Relaxed structures: C2/c CaAl4O7(110) on Fm-3m KF(100)

2 cells of CaAl4O7(110) on 6 of KF(100), with [1-12] along [01-3]; the film is strained by +2.9% and −1.5% in the plane and −0.3% along its normal. The learned potential PET-MAD placed the film on the substrate, for up to three pairs of terminations. DFT then relaxed up to 6 Å on each side of the interface, with the rest of the substrate held and the rest of the film rigid, and the same atoms of each slab alone.

The interface (48 Al, 12 Ca, 42 F, 42 K and 84 O atoms), relaxed in r2SCAN+rVV10:
228
Lattice="3.7311 7.4622 0 -7.4622 7.4622 0 0 0 51.84" pbc="T T F"
K 0 0 6.537
K -3.731 3.731 6.537
K 0 3.731 6.537
K -3.731 7.462 6.537
K 0 7.462 6.537
K -3.731 11.193 6.537
F -1.866 5.595 6.559
F 1.865 5.595 6.559
F -5.597 9.326 6.559
F -1.866 9.326 6.559
F 1.865 9.327 6.559
F -1.866 13.058 6.559
F 0.004 0.005 9.17
K -1.857 1.873 9.183
F -3.728 3.736 9.17
F 0.004 3.737 9.17
K -5.588 5.604 9.183
K -1.856 5.604 9.183
K 1.875 5.604 9.183
F -3.728 7.468 9.17
F 0.004 7.468 9.17
K -5.588 9.335 9.183
K -1.857 9.335 9.183
F -3.728 11.199 9.17
K 0 0 11.827
F -1.866 1.866 11.827
K -3.731 3.731 11.827
K 0 3.731 11.827
F -5.597 5.597 11.827
F -1.866 5.597 11.827
F 1.866 5.597 11.827
K -3.731 7.462 11.827
K 0 7.462 11.827
F -5.597 9.328 11.827
F -1.866 9.328 11.827
K -3.731 11.193 11.827
F 0 0 14.465
K -1.866 1.866 14.465
F -3.731 3.731 14.465
F 0 3.731 14.465
K -5.597 5.597 14.465
K -1.866 5.597 14.465
K 1.866 5.597 14.465
F -3.731 7.462 14.465
F 0 7.462 14.465
K -5.597 9.328 14.465
K -1.866 9.328 14.465
F -3.731 11.193 14.465
K 0 0 17.103
F -1.866 1.866 17.103
K -3.731 3.731 17.103
K 0 3.731 17.103
F -5.597 5.597 17.103
F -1.866 5.597 17.103
F 1.866 5.597 17.103
K -3.731 7.462 17.103
K 0 7.462 17.103
F -5.597 9.328 17.103
F -1.866 9.328 17.103
K -3.731 11.193 17.103
F -0.002 7.483 19.636
K -1.86 1.926 19.684
F 0.006 3.737 19.711
K 1.877 5.541 19.693
K -1.88 5.573 19.688
K -1.827 9.331 19.727
F -7.428 7.435 19.828
K -5.658 9.369 19.797
F -0.065 11.221 19.755
F -3.781 7.539 19.901
F -3.686 11.123 19.89
K -1.865 13.044 19.874
F -1.856 1.956 22.141
F 1.787 5.379 22.194
F -1.763 5.84 22.154
K 0.24 7.412 22.16
K 3.404 7.305 22.522
K -3.614 7.372 22.589
K -0.267 3.884 22.674
K -3.792 11.236 22.84
K -3.387 3.962 22.98
F -5.557 5.597 23.12
F -6.188 9.403 23.173
F -1.269 9.329 23.329
O 0.833 7.934 24.697
O -4.613 8.026 24.791
Al -6.112 8.84 24.823
Al -0.661 8.78 24.874
O 0.063 0.252 25.15
O -1.912 4.346 25.143
O -3.849 11.859 25.23
O -1.814 7.636 25.448
Ca -2.205 13.253 25.544
Ca -0.441 5.849 25.848
Al 2.173 7.886 25.849
O -6.072 10.137 26.003
O -0.481 10.15 25.962
Al -3.427 7.912 26.055
Al -2.549 3.39 26.414
Al -4.439 10.886 26.486
O -1.403 2.009 26.703
O -3.271 9.525 26.819
O -4.082 6.585 26.937
O 1.594 6.6 26.869
Al 0.159 2.714 27.316
Al -1.67 10.222 27.338
O -0.255 4.381 27.602
O -2.076 11.89 27.585
O -3.027 4.004 28.006
O -4.902 11.505 28.067
Al -3.533 5.657 28.268
Al 2.103 5.714 28.254
O 0.713 1.817 28.681
O -1.129 9.269 28.677
O -1.925 6.395 28.759
O -3.779 13.876 28.784
Al -0.709 5.123 29.106
Al -2.578 12.588 29.094
Al 0.037 0.527 29.613
O -4.703 5.795 29.62
O 0.883 5.838 29.575
Al -1.83 7.98 29.604
Ca -4.94 10.135 29.99
Ca 0.656 10.135 29.99
O -3.464 8.273 30.191
O 2.132 8.273 30.191
O -1.268 4.141 30.395
O -3.133 11.604 30.395
Al -4.624 7.103 30.837
Al 0.972 7.103 30.837
O -6.263 7.736 30.927
O -0.667 7.736 30.927
O 1.05 3.069 31.837
O -0.815 10.532 31.837
Al -0.589 3.702 31.927
Al -2.455 11.165 31.927
O -3.946 6.664 32.37
O 1.651 6.664 32.37
O -1.749 2.533 32.574
O -3.615 9.995 32.574
Ca -0.274 0.67 32.774
Ca -2.139 8.133 32.774
Al -5.251 10.281 33.149
Al 0.345 10.281 33.149
O -0.479 4.975 33.186
O -2.345 12.437 33.186
Al -4.482 5.681 33.682
Al 1.115 5.681 33.682
O -3.273 4.396 33.985
O -5.138 11.858 33.985
O -5.942 8.979 34.056
O -0.346 8.979 34.056
Al -1.683 5.088 34.508
Al -3.549 12.55 34.508
O -2.152 6.759 34.724
O -4.017 14.221 34.724
O -4.946 6.401 35.208
O 0.651 6.401 35.208
Al -5.413 8.072 35.424
Al 0.183 8.072 35.424
O -1.154 4.182 35.876
O -3.824 8.765 35.947
O 1.773 8.765 35.947
O -3.02 11.644 35.876
Al -2.615 7.48 36.25
Al 2.982 7.48 36.25
O -6.617 8.185 36.746
O -1.021 8.185 36.746
Al -1.846 2.88 36.782
Al -3.711 10.342 36.782
Ca -4.958 5.028 37.158
Ca 0.639 5.028 37.158
O -5.348 10.627 37.358
O 0.249 10.627 37.358
O -3.151 6.496 37.562
O 2.446 6.496 37.562
Al 0.954 1.996 38.004
Al -0.911 9.458 38.004
O -0.685 2.629 38.094
O -2.55 10.091 38.094
O -0.833 5.424 39.005
O -2.699 12.886 39.005
Al -2.473 6.057 39.095
Al -4.338 13.519 39.095
O -5.829 9.019 39.537
O -0.233 9.019 39.537
O -3.633 4.888 39.741
O 1.964 4.888 39.741
Ca -2.157 3.025 39.941
Ca -4.023 10.487 39.941
Al 0.332 5.187 40.318
Al -1.534 12.649 40.318
O -2.379 7.33 40.353
O 3.218 7.33 40.353
Al -6.376 8.036 40.84
Al -0.78 8.036 40.84
O -0.36 3.9 41.245
O -5.165 6.76 41.157
O 0.432 6.76 41.157
O -2.226 11.362 41.245
Al -3.578 7.469 41.693
Al 2.019 7.469 41.693
O -4.072 9.142 41.881
O 1.525 9.142 41.881
O 0.586 1.305 42.343
O -1.279 8.767 42.343
Al 0.189 2.975 42.584
Al -1.676 10.437 42.584
O -3.064 6.55 43.06
O 2.533 6.55 43.06
O 1.735 3.681 43.228
O -0.131 11.143 43.228
Al -4.575 9.731 43.476
Al 1.021 9.731 43.476
O -1.05 3.031 43.917
O -2.916 10.493 43.917
Al -3.764 5.304 44.045
Al 1.833 5.304 44.045
Ca -6.819 7.501 44.339
Ca -1.222 7.501 44.339
O -5.407 5.554 44.601
O 0.19 5.554 44.601
O -5.096 8.685 44.685
O 0.501 8.685 44.685
Al -1.084 4.477 44.841
Al -2.949 11.94 44.841
O -2.53 5.189 45.293
O -4.396 12.651 45.293

The strained slab of C2/c CaAl4O7(110) alone (48 Al, 12 Ca and 84 O atoms), relaxed in r2SCAN+rVV10:
144
Lattice="3.7311 7.4622 0 -7.4622 7.4622 0 0 0 34.56" pbc="T T F"
O -4.599 7.987 6.954
O 0.997 7.988 6.954
Al -6.047 8.684 7.409
Al -0.45 8.685 7.409
O -1.991 4.434 7.552
O -7.323 7.611 7.634
O -1.726 7.611 7.634
O -3.856 11.896 7.552
Ca -0.33 5.672 7.929
Ca -2.196 13.134 7.929
Al -3.367 7.863 8.2
Al 2.229 7.863 8.2
O -6.071 10.129 8.329
O -0.474 10.129 8.329
Al -2.545 3.423 8.773
Al -4.411 10.885 8.773
O -1.394 2.016 9.031
O -3.26 9.478 9.031
O -4.056 6.611 9.187
O 1.541 6.611 9.187
Al 0.153 2.73 9.662
Al -1.713 10.192 9.662
O -0.243 4.398 9.906
O -2.109 11.86 9.906
O -3.045 4.022 10.361
O -4.911 11.484 10.36
Al -3.531 5.695 10.553
Al 2.065 5.695 10.553
O 0.711 1.8 10.996
O -1.155 9.262 10.996
O -1.944 6.404 11.085
O -3.81 13.867 11.085
Al -0.732 5.131 11.41
Al -2.598 12.593 11.41
Al 0.017 0.515 11.928
O -4.729 5.832 11.893
O 0.867 5.832 11.892
Al -1.848 7.977 11.928
Ca -4.956 10.138 12.304
Ca 0.64 10.138 12.304
O -3.481 8.275 12.504
O 2.116 8.275 12.504
O -1.284 4.144 12.708
O -3.149 11.606 12.708
Al -4.641 7.106 13.15
Al 0.956 7.106 13.15
O -6.28 7.738 13.241
O -0.683 7.739 13.241
O 1.034 3.072 14.151
Al -0.605 3.705 14.241
O -0.831 10.534 14.151
Al -2.471 11.167 14.241
O -3.962 6.667 14.683
O 1.635 6.667 14.683
O -1.765 2.535 14.887
O -3.631 9.998 14.887
Ca -0.29 0.673 15.088
Ca -2.155 8.135 15.088
O -0.495 4.977 15.499
Al -5.267 10.283 15.463
Al 0.329 10.283 15.463
O -2.361 12.439 15.499
Al -4.498 5.683 15.996
Al 1.099 5.683 15.996
O -3.289 4.398 16.298
O -5.154 11.86 16.298
O -5.958 8.981 16.369
O -0.362 8.981 16.369
Al -1.699 5.091 16.822
Al -3.565 12.553 16.822
O -2.168 6.762 17.037
O -4.033 14.224 17.037
O -4.962 6.403 17.521
O 0.634 6.404 17.521
Al -5.43 8.075 17.737
Al 0.167 8.075 17.737
O -1.171 4.184 18.189
O -3.036 11.647 18.189
O -3.84 8.767 18.26
O 1.757 8.767 18.26
Al -2.631 7.482 18.563
Al 2.966 7.482 18.563
Al -1.862 2.882 19.096
O -6.633 8.188 19.06
O -1.037 8.188 19.06
Al -3.727 10.344 19.096
Ca -4.974 5.03 19.471
Ca 0.622 5.03 19.471
O -5.364 10.63 19.672
O 0.233 10.63 19.672
O -3.167 6.498 19.875
O 2.429 6.499 19.875
Al 0.938 1.998 20.318
Al -0.927 9.46 20.318
O -0.701 2.631 20.408
O -2.566 10.093 20.408
O -0.849 5.427 21.318
O -2.715 12.889 21.318
Al -2.489 6.059 21.408
Al -4.354 13.522 21.408
O -5.845 9.022 21.851
O -0.249 9.022 21.851
O -3.649 4.89 22.054
O 1.948 4.89 22.054
Ca -2.173 3.028 22.255
Ca -4.039 10.49 22.255
Al 0.316 5.189 22.631
Al -1.55 12.652 22.631
O -2.395 7.333 22.667
O 3.202 7.333 22.667
Al -6.392 8.039 23.154
Al -0.796 8.039 23.154
O -5.181 6.762 23.471
O 0.416 6.762 23.471
O -0.376 3.903 23.559
O -2.242 11.365 23.559
Al -3.594 7.472 24.006
Al 2.003 7.472 24.006
O -4.088 9.145 24.194
O 1.509 9.145 24.194
O 0.57 1.308 24.656
O -1.295 8.77 24.656
Al 0.173 2.977 24.897
Al -1.692 10.439 24.897
O -3.08 6.552 25.373
O 2.517 6.553 25.373
O 1.718 3.683 25.542
O -0.147 11.145 25.542
Al -4.592 9.733 25.789
Al 1.005 9.733 25.789
O -1.067 3.034 26.231
O -2.932 10.496 26.231
Al -3.78 5.306 26.358
Al 1.817 5.306 26.358
Ca -6.835 7.504 26.652
Ca -1.238 7.504 26.652
O -5.423 5.556 26.915
O 0.174 5.556 26.915
O -5.112 8.687 26.998
O 0.484 8.687 26.998
Al -1.1 4.48 27.154
Al -2.965 11.942 27.154
O -2.546 5.192 27.607
O -4.412 12.654 27.607
